Relaxed crystal structures

SrCo2P2 (I4/mmm), relaxed in LDA:
{"group": "I4/mmm", "cell": {"a": 3.649, "c": 11.537}, "sites": [["Sr", "2a", 0, 0, 0], ["Co", "4d", 0, 0.5, 0.25], ["P", "4e", 0, 0, 0.3516]]}

SrIrPH (P-6m2), relaxed in r2SCAN+rVV10:
{"group": "P-6m2", "cell": {"a": 4.174, "c": 4.121}, "sites": [["Sr", "1a", 0, 0, 0], ["Ir", "1d", "1/3", "2/3", 0.5], ["P", "1f", "2/3", "1/3", 0.5], ["H", "1c", "1/3", "2/3", 0]]}

SrIrPH (P3m1), relaxed in r2SCAN+rVV10:
{"group": "P3m1", "cell": {"a": 4.003, "c": 4.83}, "sites": [["Sr", "1a", 0, 0, 0], ["Ir", "1b", "1/3", "2/3", 0.4825], ["P", "1c", "2/3", "1/3", 0.5434], ["H", "1b", "1/3", "2/3", 0.1435]]}

SrRuPH (P4/nmm), relaxed in r2SCAN+rVV10:
{"group": "P4/nmm", "origin": 2, "cell": {"a": 4.012, "c": 8.444}, "sites": [["Sr", "2c", 0.25, 0.25, 0.1625], ["Ru", "2b", 0.75, 0.25, 0.5], ["P", "2c", 0.25, 0.25, 0.6386], ["H", "2a", 0.75, 0.25, 0]]}

SrRh2BP (I4mm), relaxed in r2SCAN+rVV10:
{"group": "I4mm", "cell": {"a": 3.889, "c": 11.105}, "sites": [["Sr", "2a", 0, 0, 0], ["Rh", "4b", 0, 0.5, 0.2431], ["P", "2a", 0, 0, 0.3574], ["B", "2a", 0, 0, 0.6648]]}

SrCo2BP (I4mm), relaxed in r2SCAN+rVV10:
{"group": "I4mm", "cell": {"a": 3.617, "c": 11.207}, "sites": [["Sr", "2a", 0, 0, 0], ["Co", "4b", 0, 0.5, 0.2393], ["P", "2a", 0, 0, 0.3457], ["B", "2a", 0, 0, 0.6674]]}

SrIr2BP (I4mm), relaxed in r2SCAN+rVV10:
{"group": "I4mm", "cell": {"a": 3.921, "c": 11.053}, "sites": [["Sr", "2a", 0, 0, 0], ["Ir", "4b", 0, 0.5, 0.2449], ["P", "2a", 0, 0, 0.3606], ["B", "2a", 0, 0, 0.6674]]}

SrOsPH (P4/nmm), relaxed in r2SCAN+rVV10:
{"group": "P4/nmm", "origin": 2, "cell": {"a": 4.021, "c": 8.452}, "sites": [["Sr", "2c", 0.25, 0.25, 0.1619], ["Os", "2b", 0.75, 0.25, 0.5], ["P", "2c", 0.25, 0.25, 0.6422], ["H", "2a", 0.75, 0.25, 0]]}

SrCo2SiP (I4mm), relaxed in r2SCAN+rVV10:
{"group": "I4mm", "cell": {"a": 3.901, "c": 10.636}, "sites": [["Sr", "2a", 0, 0, 0], ["Co", "4b", 0, 0.5, 0.2571], ["P", "2a", 0, 0, 0.3531], ["Si", "2a", 0, 0, 0.6549]]}

SrRuPF (P4/nmm), relaxed in r2SCAN+rVV10:
{"group": "P4/nmm", "origin": 2, "cell": {"a": 4.012, "c": 8.568}, "sites": [["Sr", "2c", 0.25, 0.25, 0.1645], ["Ru", "2b", 0.75, 0.25, 0.5], ["P", "2c", 0.25, 0.25, 0.6371], ["F", "2a", 0.75, 0.25, 0]]}
